Relaxed structures from a DFT study of an N vacancy near the interface of Si3N4 on the polar faces of GaN

They can include metastable forms and reference structures, such as a clean host or a free molecule. Learned potentials proposed many of the starting structures, and made any amorphous part.

A periodic cell (Ga75H21N145Si50, net moment 1 μB), relaxed in r2SCAN:
291
Lattice="11.4786 0 0 -0.4415 11.4701 0 -0.2932 -0.2245 23.9293" pbc="T T T"
H 7.211 10.322 0.026
N 10.161 1.233 0.444
N 0.03 6.628 0.55
N 9.185 4.405 0.693
N 1.686 0.435 0.838
N 6.992 1.969 0.798
N 0.76 3.568 0.844
N 6.13 4.984 0.768
N 2.166 8.86 0.83
N 10.537 9.637 0.777
N 4.308 11.099 0.805
N 3.836 2.717 0.852
N 3.055 5.78 0.862
N 8.301 7.357 0.923
N 5.261 8.082 0.891
N 7.414 10.409 1.012
Ga 8.737 2.501 1.252
Ga 10.13 7.842 1.345
Ga 9.229 10.974 1.309
Ga 0.401 1.679 1.36
Ga 5.692 3.175 1.411
Ga 10.948 4.876 1.425
Ga 4.75 6.265 1.412
Ga 1.782 7.033 1.364
Ga 0.839 10.185 1.381
Ga 6.532 0.282 1.461
Ga 3.369 0.905 1.462
Ga 2.58 4.091 1.467
Ga 7.844 5.563 1.459
Ga 3.915 9.34 1.494
Ga 6.996 8.618 1.553
N 0.35 1.744 3.334
N 8.791 2.508 3.268
N 10.961 4.836 3.341
N 1.687 7.093 3.347
N 10.099 7.85 3.305
N 9.214 10.941 3.289
N 6.53 0.203 3.408
N 3.467 0.952 3.408
N 5.65 3.264 3.369
N 2.564 4.007 3.407
N 7.87 5.553 3.378
N 4.81 6.32 3.381
N 3.904 9.367 3.411
N 0.809 10.126 3.355
N 6.997 8.616 3.457
Ga 1.674 0.454 3.983
Ga 10.085 1.24 3.986
Ga 7.008 2.002 3.962
Ga 3.896 2.74 4.025
Ga 0.797 3.513 3.994
Ga 9.204 4.271 3.981
Ga 6.097 5.034 4.017
Ga 3.019 5.811 3.979
Ga -0.059 6.606 4.011
Ga 8.345 7.338 4.011
Ga 2.115 8.865 4.015
Ga 10.523 9.65 3.967
Ga 7.452 10.43 4.002
Ga 5.225 8.086 4.053
Ga 4.339 11.161 4.052
N 10.082 1.228 5.948
N 6.999 1.993 5.93
N 0.8 3.516 5.946
N 9.204 4.279 5.931
N 3.013 5.809 5.941
N 10.516 9.651 5.925
N 1.677 0.463 5.952
N 3.895 2.75 5.972
N 6.107 5.036 5.957
N -0.078 6.587 5.956
N 8.332 7.346 5.95
N 5.22 8.099 5.985
N 2.121 8.879 5.962
N 7.446 10.417 5.952
N 4.336 11.164 5.993
Ga 6.553 0.213 6.592
Ga 3.438 0.972 6.608
Ga 0.368 1.739 6.612
Ga 8.755 2.497 6.583
Ga 5.665 3.249 6.59
Ga 2.567 4.027 6.592
Ga 10.969 4.792 6.584
Ga 7.875 5.557 6.562
Ga 4.776 6.303 6.591
Ga 1.701 7.088 6.582
Ga 10.089 7.882 6.591
Ga 6.997 8.629 6.57
Ga 3.887 9.376 6.599
Ga 0.796 10.156 6.604
Ga 9.205 10.916 6.603
N 8.749 2.501 8.535
N 5.657 3.242 8.54
N 2.566 4.022 8.549
N 10.977 4.792 8.535
N 7.867 5.569 8.5
N 4.778 6.291 8.535
N 1.701 7.088 8.522
N 10.088 7.908 8.538
N 6.988 8.632 8.513
N 3.884 9.364 8.537
N 6.541 0.2 8.552
N 3.437 0.976 8.558
N 0.373 1.74 8.58
N 0.798 10.155 8.57
N 9.2 10.916 8.562
Ga 9.192 4.304 9.127
Ga -0.077 6.604 9.119
Ga 8.318 7.357 9.124
Ga 5.226 8.084 9.123
Ga 1.693 0.455 9.249
Ga 10.077 1.232 9.189
Ga 6.985 1.984 9.182
Ga 3.886 2.756 9.21
Ga 0.822 3.522 9.235
Ga 6.116 5.022 9.156
Ga 3.004 5.802 9.184
Ga 2.119 8.865 9.186
Ga 7.431 10.4 9.185
Ga 4.309 11.153 9.157
Ga 10.528 9.681 9.264
N -0.098 6.638 11.036
N 8.32 7.376 11.043
N 10.057 1.245 11.131
N 6.987 1.967 11.15
N 9.183 4.34 11.052
N 6.124 4.99 11.109
N 2.993 5.807 11.129
N 5.235 8.047 11.055
N 2.126 8.841 11.134
N 4.27 11.112 11.091
N 1.699 0.449 11.21
N 3.884 2.763 11.163
N 0.819 3.54 11.235
N 7.415 10.393 11.157
N 10.528 9.739 11.289
Ga 10.945 4.871 11.648
Ga 6.466 0.164 11.708
Ga 8.768 2.563 11.698
Ga 7.855 5.618 11.722
Ga 4.782 6.261 11.703
Ga 1.645 7.054 11.746
Ga 10.064 7.902 11.734
Ga 6.975 8.587 11.714
Ga 3.918 9.3 11.683
Ga 0.348 1.72 11.841
Ga 5.655 3.218 11.763
Ga 3.464 0.967 11.852
Ga 2.599 4.061 11.922
Ga 0.897 10.135 11.932
Ga 9.117 11 11.856
H 3.671 1.093 13.419
H 0.248 1.525 13.383
N 6.13 0.028 13.547
N 8.972 2.931 13.552
N 10.782 5.2 13.584
N 8.062 5.745 13.645
N 4.992 6.12 13.603
N 9.947 7.815 13.637
N 6.944 8.272 13.612
N 1.348 7.141 13.662
N 4.04 8.726 13.659
N 2.971 4.283 13.797
N 1.521 9.878 13.824
N 9.052 -0.026 13.931
N 5.601 3.137 13.864
H -0.014 4.545 13.997
H 6.574 3.402 14.062
Si 9.152 4.554 14.09
H 4.235 9.659 14.057
Si 8.353 7.395 14.164
Si 5.43 7.637 14.206
Si -0.252 6.843 14.254
Si 2.327 8.399 14.3
Si 4.576 4.654 14.358
H 0.51 2.67 14.461
H 9.347 10.931 14.468
Si 5.669 1.356 14.591
Si 6.983 11.163 14.616
Si 8.887 1.694 14.716
N 0.591 3.417 15.157
Si 0.926 10.537 15.228
N 7.309 1.365 15.296
Si 2.206 3.94 15.273
N 1.564 0.737 15.541
N 10.704 10.595 15.672
N 9.232 4.293 15.756
N 4.702 0.507 15.89
N 10.163 1.809 15.907
N 3.362 2.745 15.856
N 5.535 7.714 15.922
N 8.397 7.805 15.88
N 6.602 10.177 15.935
N -0.394 6.793 16.012
N 4.747 4.808 16.091
Si 10.659 3.444 16.178
Si -0.061 0.746 16.293
Si 3.052 1.173 16.278
H 9.059 5.073 16.377
N 2.014 5.336 16.394
Si 6.959 8.565 16.453
N 1.318 9.822 16.831
Si 9.769 7.559 16.901
Si 5.307 10.918 16.915
Si 4.555 3.319 16.983
Si 4.231 7.969 17.011
H 6.461 2.077 17.113
Si 3.511 5.38 17.231
Si 0.531 5.779 17.157
Si -0.324 10.112 17.278
N 4.225 9.68 17.507
N -0.359 4.215 17.61
N 5.71 2.357 17.749
H 6.828 6.002 17.841
Si 2.546 9.153 17.76
N 2.632 1.321 17.936
N 10.282 8.886 17.947
N -0.081 0.24 18.008
N 9.406 6.401 18.097
N 6.879 0.131 18.195
N 3.506 3.977 18.201
N 4.189 6.629 18.152
N 7.049 8.758 18.163
H 2.068 0.585 18.336
H 8.792 2.112 18.62
N 0.627 6.763 18.605
Si 7.935 5.958 18.807
Si 2.694 2.705 18.945
Si 7.374 10.347 18.893
Si 10.096 3.874 19.046
N 9.702 2.183 19.07
Si 5.921 1.259 19.183
Si 10.397 0.654 19.406
N 8.378 4.396 19.358
Si 10.582 6.502 19.374
N 2.099 8.872 19.457
N 8.987 10.66 19.504
Si 6.498 8.112 19.733
Si 10.114 9.283 19.659
Si 4.3 6.249 19.867
N 4.987 -0.092 19.984
N 1.322 3.013 19.974
Si 1.611 7.263 19.991
N 3.841 2.274 20.126
N 10.954 4.967 20.075
N 5.449 4.873 20.204
N 7.502 6.846 20.25
N 2.576 5.85 20.3
N 9.908 7.752 20.323
N 4.896 7.916 20.314
N 6.651 9.74 20.336
N 6.42 2.447 20.402
N 2.147 0.311 20.543
Si 7.133 4.012 20.458
Si 1.143 4.641 20.624
N -0.051 9.882 20.662
Si 1.699 10.066 20.685
Si 3.786 0.722 20.821
Si 4.914 3.34 20.783
Si 4.788 9.722 20.846
N 10.994 0.937 21.134
Si 1.136 1.595 21.07
H -0.426 10.704 21.153
Si 8.7 7.356 21.475
H 0.16 8.223 21.548
N 0.705 7.361 21.593
N 3.143 9.878 21.747
Si 7.276 10.082 21.931
N 8.374 0.275 22.151
N 7.369 4.291 22.192
N 0.778 4.821 22.331
N 8.218 8.731 22.329
N 4.516 3.631 22.43
N 9.551 6.013 22.367
N 5.547 10.145 22.434
H 7.572 0.812 22.503
N 4.091 0.942 22.494
Si 9.808 1.255 22.501
N 10.124 3.029 22.525
N 1.678 2.298 22.552
H 5.501 6.12 22.571
Si -0.163 6.226 22.663
Si 8.973 4.388 22.848
Si 5.789 4.721 22.948
Si 4.067 10.833 22.991
Si 3.429 2.403 23.063
Si 0.382 3.348 23.053
H 1.937 8.634 23.738
H 10.171 9.394 23.685
H 7.954 7.289 23.842
H 5.003 7.914 23.8

A periodic cell (Ga75H21N145Si50, charge +2, net moment 1 μB), relaxed in r2SCAN:
291
Lattice="11.4786 0 0 -0.4415 11.4701 0 -0.2932 -0.2245 23.9293" pbc="T T T"
H 7.271 10.318 0.012
N 10.142 1.223 0.442
N 0.007 6.631 0.569
N 9.174 4.404 0.707
N 1.676 0.43 0.842
N 6.98 1.973 0.79
N 6.124 4.991 0.798
N 2.157 8.858 0.838
N 10.529 9.635 0.787
N 4.293 11.104 0.787
N 3.82 2.711 0.868
N 0.742 3.562 0.865
N 3.046 5.779 0.859
N 8.294 7.361 0.933
N 5.251 8.084 0.897
N 7.41 10.408 1.006
Ga 8.725 2.497 1.259
Ga 9.224 10.97 1.323
Ga 6.527 0.279 1.448
Ga 0.388 1.668 1.37
Ga 5.68 3.167 1.429
Ga 10.936 4.877 1.445
Ga 4.733 6.273 1.434
Ga 1.773 7.032 1.372
Ga 10.119 7.848 1.367
Ga 0.831 10.182 1.393
Ga 3.355 0.899 1.479
Ga 2.568 4.093 1.48
Ga 7.844 5.571 1.48
Ga 3.906 9.346 1.495
Ga 6.988 8.622 1.557
N 0.349 1.74 3.342
N 8.788 2.508 3.271
N 10.099 7.853 3.324
N 9.215 10.94 3.3
N 6.529 0.203 3.4
N 3.466 0.95 3.421
N 5.65 3.265 3.378
N 2.564 4.011 3.417
N 10.959 4.838 3.357
N 7.869 5.556 3.392
N 4.805 6.324 3.397
N 1.687 7.094 3.36
N 3.903 9.37 3.416
N 0.81 10.124 3.369
N 6.994 8.618 3.462
Ga 1.673 0.451 3.993
Ga 10.082 1.24 3.989
Ga 7.008 2 3.963
Ga 3.896 2.741 4.028
Ga 0.796 3.511 3.995
Ga 9.201 4.27 3.988
Ga 6.097 5.035 4.024
Ga 3.017 5.812 3.993
Ga -0.057 6.608 4.023
Ga 8.342 7.342 4.02
Ga 2.119 8.866 4.024
Ga 10.525 9.653 3.978
Ga 7.451 10.432 4.002
Ga 5.224 8.092 4.061
Ga 4.343 11.161 4.057
N 7.005 1.996 5.932
N 0.808 3.515 5.947
N 9.209 4.281 5.936
N 10.528 9.655 5.943
N 1.685 0.459 5.969
N 10.086 1.231 5.95
N 3.905 2.753 5.974
N 6.115 5.04 5.964
N 3.02 5.811 5.961
N -0.066 6.589 5.975
N 8.338 7.35 5.959
N 5.226 8.105 6.001
N 2.134 8.878 5.986
N 7.452 10.421 5.955
N 4.347 11.162 6.006
Ga 6.567 0.22 6.592
Ga 3.45 0.977 6.6
Ga 0.37 1.741 6.604
Ga 8.76 2.501 6.583
Ga 5.674 3.253 6.591
Ga 2.574 4.021 6.589
Ga 10.975 4.786 6.578
Ga 7.882 5.56 6.566
Ga 4.79 6.304 6.593
Ga 1.712 7.086 6.59
Ga 10.094 7.884 6.589
Ga 7.008 8.636 6.573
Ga 3.9 9.379 6.61
Ga 0.808 10.153 6.609
Ga 9.21 10.923 6.599
N 8.763 2.507 8.537
N 5.673 3.253 8.546
N 2.579 4.015 8.549
N 10.991 4.786 8.53
N 7.883 5.575 8.508
N 4.802 6.296 8.543
N 10.102 7.91 8.539
N 7.007 8.642 8.52
N 6.56 0.214 8.557
N 3.457 0.985 8.55
N 0.382 1.742 8.571
N 1.722 7.088 8.566
N 3.901 9.368 8.587
N 0.828 10.142 8.618
N 9.211 10.922 8.561
Ga 9.205 4.306 9.127
Ga -0.081 6.591 9.096
Ga 8.332 7.36 9.124
Ga 5.262 8.078 9.126
Ga 2.147 8.855 9.15
Ga 4.334 11.185 9.149
Ga 1.714 0.479 9.221
Ga 10.089 1.238 9.181
Ga 7.003 2.002 9.186
Ga 3.91 2.76 9.21
Ga 0.834 3.519 9.228
Ga 6.139 5.026 9.166
Ga 3.042 5.78 9.169
Ga 7.443 10.412 9.188
Ga 10.525 9.682 9.251
N -0.1 6.615 11.01
N 8.352 7.383 11.045
N 10.075 1.252 11.124
N 9.198 4.345 11.056
N 6.148 5.011 11.127
N 3.046 5.763 11.111
N 5.284 8.052 11.064
N 4.304 11.164 11.085
N 1.725 0.486 11.163
N 7.011 2.007 11.161
N 3.922 2.76 11.168
N 0.837 3.54 11.237
N 7.418 10.416 11.168
N 10.527 9.749 11.271
N 2.21 8.796 11.514
Ga 6.495 0.223 11.718
Ga 8.795 2.572 11.705
Ga 10.948 4.851 11.66
Ga 7.884 5.626 11.734
Ga 4.811 6.275 11.719
Ga 1.63 6.871 11.697
Ga 10.098 7.902 11.722
Ga 7.027 8.599 11.724
Ga 4.085 9.377 11.657
Ga 0.358 1.73 11.831
Ga 5.677 3.248 11.79
Ga 3.474 0.984 11.867
Ga 2.629 4.024 11.917
Ga 0.82 10.257 11.898
Ga 9.12 11.021 11.851
H 3.591 1.106 13.429
H 0.301 1.421 13.361
Si 2.268 8.59 13.427
N 6.123 0.134 13.555
N 9.068 2.925 13.552
N 10.84 5.207 13.602
N 4.982 6.174 13.62
N 1.372 7.186 13.631
N 10.002 7.815 13.609
N 6.98 8.277 13.615
N 8.111 5.745 13.661
N 4.051 8.785 13.729
N 1.496 10.034 13.75
N 2.954 4.304 13.786
N 9.068 -0.013 13.932
N 5.597 3.218 13.932
H 0.026 4.526 14.007
H 6.565 3.509 14.123
Si 9.208 4.551 14.098
Si 8.411 7.404 14.145
Si 5.462 7.668 14.247
H 4.176 9.703 14.175
Si -0.206 6.857 14.266
H 0.479 2.537 14.447
Si 4.529 4.732 14.388
H 9.337 10.911 14.46
Si 5.705 1.446 14.646
Si 6.987 11.244 14.596
Si 8.941 1.705 14.735
N 0.576 3.304 15.115
Si 2.16 3.896 15.232
N 7.35 1.429 15.305
Si 1.028 10.487 15.274
N 1.642 0.676 15.643
N 10.818 10.509 15.73
N 9.262 4.237 15.755
N 8.529 7.889 15.833
N 4.722 0.553 15.934
N 3.391 2.826 15.884
N 5.754 7.707 15.944
N 6.607 10.239 15.887
N 10.195 1.72 15.957
N -0.392 6.787 16.02
N 4.632 5.005 16.137
Si 10.68 3.364 16.181
Si 3.094 1.249 16.337
N 1.842 5.265 16.283
Si -0.011 0.662 16.35
H 9.09 4.998 16.4
Si 7.131 8.675 16.356
N 1.463 9.595 16.791
Si 9.814 7.567 16.911
Si 5.297 10.918 16.899
H 6.383 2.245 17.122
Si 4.483 3.522 17.052
Si 3.271 5.601 17.11
Si 0.448 5.716 17.155
Si -0.165 10.013 17.32
Si 4.885 7.954 17.367
N 3.328 7.259 17.522
N 4.274 9.591 17.484
N 11.093 4.16 17.62
N 5.637 2.491 17.779
H 6.844 5.938 17.769
Si 2.661 8.914 17.801
N 2.602 1.495 17.957
N 10.371 8.838 17.991
N 0.012 0.152 18.061
N 9.409 6.38 18.078
N 7.162 8.832 18.078
N 6.842 0.161 18.178
N 3.411 4.235 18.227
H 2.04 0.765 18.38
H 8.855 2.021 18.5
N 0.643 6.652 18.655
Si 7.93 5.917 18.766
Si 7.361 10.381 18.884
N 9.709 2.119 19.049
Si 2.658 2.877 18.962
Si 10.065 3.818 19.046
Si 5.889 1.306 19.148
N 8.348 4.355 19.344
Si 10.425 0.607 19.422
Si 10.555 6.476 19.389
N 2.083 8.846 19.462
N 8.971 10.642 19.512
Si 6.413 8.049 19.573
Si 10.101 9.263 19.668
N 4.939 -0.036 19.94
N 1.272 3.041 19.999
Si 1.602 7.249 20.031
N 3.795 2.354 20.123
N 10.866 4.931 20.099
N 7.457 6.832 20.17
N 5.428 4.858 20.274
N 9.872 7.731 20.324
N 4.829 7.826 20.319
N 6.55 9.687 20.259
N 6.404 2.438 20.417
N 2.606 5.882 20.427
Si 4.308 6.174 20.43
N 2.116 0.327 20.517
Si 7.144 3.987 20.488
Si 1.023 4.618 20.677
N -0.063 9.863 20.677
Si 1.681 10.077 20.659
Si 3.739 0.777 20.783
Si 4.917 3.306 20.843
Si 4.759 9.805 20.824
N 10.979 0.926 21.147
Si 1.109 1.598 21.079
H -0.443 10.661 21.2
Si 8.637 7.338 21.442
H 0.13 8.214 21.545
N 0.667 7.345 21.603
N 3.127 9.896 21.713
Si 7.225 10.059 21.876
N 8.348 0.245 22.128
N 7.349 4.29 22.211
N 8.143 8.707 22.286
N 0.719 4.823 22.367
N 9.505 6.014 22.375
N 5.518 10.181 22.393
H 7.55 0.773 22.503
N 4.062 0.961 22.462
Si 9.78 1.234 22.504
N 10.095 3.015 22.532
N 4.507 3.627 22.472
N 1.653 2.304 22.561
H 5.438 6.093 22.581
Si -0.214 6.237 22.693
Si 8.96 4.384 22.871
Si 5.783 4.695 23
Si 4.039 10.855 22.976
Si 3.396 2.399 23.085
Si 0.345 3.334 23.081
H 1.92 8.632 23.745
H 10.178 9.394 23.695
H 7.955 7.28 23.85
H 4.994 7.914 23.807

A periodic cell (Ga75H21N145Si50, charge +1), relaxed in r2SCAN:
291
Lattice="11.4786 0 0 -0.4415 11.4701 0 -0.2932 -0.2245 23.9293" pbc="T T T"
H 7.201 10.333 0.036
N 10.185 1.211 0.471
N 0.018 6.603 0.559
N 9.179 4.387 0.667
N 7.001 1.962 0.809
N 6.145 4.99 0.758
N 2.173 8.844 0.836
N 10.549 9.624 0.79
N 4.342 11.071 0.823
N 1.703 0.418 0.865
N 3.841 2.701 0.879
N 0.756 3.537 0.873
N 3.056 5.764 0.861
N 8.309 7.352 0.927
N 5.268 8.07 0.889
N 7.425 10.401 1.02
Ga 8.75 2.489 1.246
Ga 9.241 10.962 1.32
Ga 0.413 1.655 1.391
Ga 5.702 3.177 1.405
Ga 10.94 4.857 1.421
Ga 4.753 6.255 1.406
Ga 1.78 7.016 1.358
Ga 10.133 7.834 1.352
Ga 0.847 10.17 1.39
Ga 6.552 0.278 1.481
Ga 3.389 0.885 1.474
Ga 2.58 4.077 1.473
Ga 7.855 5.558 1.454
Ga 3.922 9.321 1.504
Ga 7.003 8.611 1.553
N 8.794 2.52 3.269
N 10.958 4.841 3.341
N 1.689 7.096 3.347
N 10.1 7.856 3.314
N 9.217 10.947 3.3
N 6.537 0.213 3.424
N 3.477 0.957 3.421
N 0.354 1.749 3.357
N 5.656 3.279 3.369
N 2.565 4.016 3.414
N 7.873 5.561 3.378
N 4.812 6.328 3.38
N 3.909 9.37 3.421
N 0.813 10.129 3.367
N 6.997 8.622 3.461
Ga 1.68 0.46 3.982
Ga 10.082 1.251 3.983
Ga 7.013 2.02 3.958
Ga 3.901 2.754 4.018
Ga 0.797 3.526 3.995
Ga 9.205 4.281 3.982
Ga 6.099 5.047 4.018
Ga 3.023 5.819 3.977
Ga -0.057 6.611 4.005
Ga 8.345 7.346 4.011
Ga 2.119 8.868 4.015
Ga 10.524 9.657 3.967
Ga 7.455 10.435 4.003
Ga 5.229 8.091 4.056
Ga 4.345 11.166 4.054
N 10.072 1.26 5.945
N 6.997 2.026 5.933
N 9.203 4.309 5.938
N 3.019 5.835 5.946
N 10.511 9.677 5.928
N 1.673 0.493 5.952
N 3.894 2.787 5.97
N 0.798 3.553 5.951
N 6.104 5.068 5.968
N -0.076 6.609 5.955
N 8.33 7.372 5.958
N 5.22 8.121 5.997
N 2.125 8.9 5.968
N 7.44 10.438 5.957
N 4.336 11.188 5.997
Ga 6.555 0.247 6.578
Ga 3.438 1.008 6.579
Ga 0.357 1.775 6.591
Ga 8.75 2.531 6.582
Ga 5.662 3.28 6.588
Ga 2.565 4.061 6.594
Ga 10.965 4.823 6.59
Ga 7.873 5.584 6.561
Ga 4.772 6.332 6.604
Ga 1.701 7.106 6.572
Ga 10.093 7.903 6.579
Ga 6.994 8.654 6.574
Ga 3.891 9.401 6.596
Ga 0.795 10.183 6.581
Ga 9.198 10.951 6.585
N 6.538 0.255 8.544
N 3.434 1.038 8.526
N 8.738 2.557 8.542
N 5.65 3.291 8.547
N 7.862 5.611 8.507
N 1.702 7.118 8.515
N 10.096 7.939 8.532
N 6.982 8.671 8.533
N 0.793 10.2 8.549
N 9.18 10.976 8.543
N 0.35 1.801 8.557
N 2.557 4.079 8.564
N 10.966 4.842 8.553
N 4.77 6.341 8.569
N 3.889 9.411 8.551
Ga 9.184 4.351 9.134
Ga -0.062 6.646 9.134
Ga 8.327 7.397 9.105
Ga 5.224 8.13 9.142
Ga 2.106 8.896 9.136
Ga 4.304 11.228 9.111
Ga 1.683 0.526 9.176
Ga 10.063 1.288 9.179
Ga 6.978 2.035 9.182
Ga 3.876 2.809 9.202
Ga 0.811 3.57 9.233
Ga 6.112 5.066 9.155
Ga 2.993 5.853 9.218
Ga 10.503 9.733 9.2
Ga 7.42 10.455 9.171
N 8.343 7.429 11.033
N 1.677 0.553 11.108
N 10.031 1.324 11.132
N 9.168 4.408 11.086
N 6.125 5.054 11.119
N -0.049 6.69 11.065
N 5.213 8.131 11.141
N 2.114 8.889 11.095
N 7.391 10.463 11.143
N 4.252 11.218 11.057
N 6.975 2.027 11.16
N 3.869 2.831 11.162
N 0.799 3.602 11.245
N 2.982 5.878 11.185
N 10.479 9.806 11.197
Ga 3.875 9.423 11.516
Ga 6.446 0.229 11.713
Ga 8.744 2.628 11.731
Ga 10.938 4.933 11.664
Ga 7.854 5.695 11.676
Ga 4.762 6.324 11.739
Ga 10.114 7.969 11.672
Ga 6.997 8.663 11.704
Ga 0.839 10.237 11.734
Ga 3.413 1.036 11.833
Ga 0.335 1.775 11.812
Ga 5.636 3.266 11.758
Ga 9.095 11.07 11.824
Ga 2.578 4.11 11.931
Ga 1.671 7.15 11.86
H 3.569 1.122 13.402
H 0.255 1.519 13.355
N 6.076 0.035 13.542
N 1.328 10.114 13.528
N 8.86 3.026 13.605
N 10.676 5.263 13.597
N 5.1 5.991 13.59
N 10.138 7.92 13.585
N 7.137 8.311 13.556
N 2.937 4.282 13.815
N 7.964 5.958 13.828
N 1.36 7.273 13.799
N 9.011 0.035 13.899
N 5.549 3.078 13.906
H -0.165 4.552 14.029
H 6.53 3.322 14.098
Si 9.055 4.641 14.177
Si 6.348 6.887 14.24
Si 8.613 7.69 14.168
Si -0.209 6.84 14.305
Si 4.543 4.567 14.363
N 3.648 8.869 14.446
H 3.925 9.854 14.377
H 0.473 2.696 14.451
Si 1.897 8.757 14.479
H 9.317 11.015 14.462
Si 5.63 1.324 14.638
Si 6.952 11.17 14.585
Si 8.835 1.73 14.744
Si 0.712 10.759 14.914
N 0.53 3.476 15.11
N 7.269 1.352 15.312
Si 2.159 3.961 15.306
N 1.526 0.794 15.6
N 10.582 10.721 15.595
N 9.18 4.337 15.819
N 5.943 7.498 15.794
N 4.657 0.451 15.923
N 10.119 1.836 15.941
N 8.601 8.007 15.86
Si 4.318 8.147 15.89
N 6.554 10.136 15.86
N 3.303 2.799 15.959
N -0.404 6.699 16.031
N 1.235 9.428 15.996
N 4.697 4.899 16.085
Si 10.624 3.461 16.172
Si 3.044 1.185 16.329
Si -0.108 0.758 16.375
N 2.001 5.353 16.37
Si 7.093 8.6 16.437
H 9.07 5.1 16.478
Si 3.538 6.129 16.647
Si 9.847 7.53 16.93
Si 5.269 10.779 16.893
Si -0.129 9.939 16.985
H 6.324 2.171 17.06
Si 4.413 3.493 17.089
Si 0.542 5.72 17.194
N 4.329 9.275 17.285
N -0.362 4.171 17.613
N 5.609 2.428 17.745
H 6.765 6.02 17.855
N 10.497 8.832 17.876
N 0.095 0.113 17.973
N 2.678 1.253 17.993
N 6.849 0.08 18.131
N 9.357 6.384 18.092
N 7.224 8.818 18.13
H 2.075 0.515 18.337
N 3.865 6.613 18.288
N 3.391 3.967 18.373
H 8.876 1.938 18.57
N 0.596 6.668 18.648
Si 3.808 8.312 18.71
Si 7.879 5.941 18.813
Si 7.493 10.401 18.855
N 9.77 2.082 19.037
Si 2.645 2.596 19.042
Si 10.054 3.795 19.022
Si 5.928 1.256 19.097
N 8.317 4.336 19.29
Si 10.547 0.578 19.393
Si 3.87 5.261 19.407
Si 10.545 6.425 19.384
N 9.122 10.627 19.414
N 2.297 8.61 19.564
Si 10.235 9.232 19.557
Si 6.592 8.228 19.659
N 5.002 -0.047 19.917
N 1.208 2.852 19.995
N 4.926 8.392 19.967
N 5.381 4.651 20.125
N 10.849 4.872 20.087
Si 1.607 7.064 20.051
N 7.436 6.868 20.248
N 3.747 2.224 20.274
N 2.398 5.534 20.329
N 9.892 7.732 20.273
N 6.831 9.842 20.338
N 6.456 2.309 20.401
Si 7.091 3.92 20.396
N 2.17 0.198 20.572
N 0.077 9.752 20.576
Si 0.998 4.469 20.652
Si 1.825 9.934 20.652
Si 4.97 9.933 20.81
Si 3.783 0.632 20.878
Si 4.955 3.148 20.879
Si 1.157 1.471 21.129
H -0.301 10.541 21.116
N 11.035 0.814 21.177
Si 8.703 7.353 21.458
H 0.195 8.142 21.529
N 0.689 7.25 21.606
N 3.278 9.929 21.716
Si 7.392 10.096 21.951
N 7.353 4.245 22.131
N 8.437 0.27 22.17
N 0.695 4.739 22.354
N 9.521 5.985 22.352
N 8.272 8.713 22.355
N 5.656 10.209 22.427
H 7.619 0.804 22.482
N 4.132 0.916 22.534
Si 9.853 1.208 22.515
N 10.117 2.965 22.525
N 4.571 3.562 22.488
H 5.49 6.081 22.5
N 1.687 2.241 22.587
Si -0.199 6.165 22.681
Si 8.957 4.345 22.813
Si 5.801 4.705 22.937
Si 4.142 10.819 23.015
Si 3.437 2.367 23.092
Si 0.366 3.274 23.089
H 1.942 8.622 23.745
H 10.178 9.379 23.698
H 7.973 7.289 23.845
H 5.006 7.896 23.799
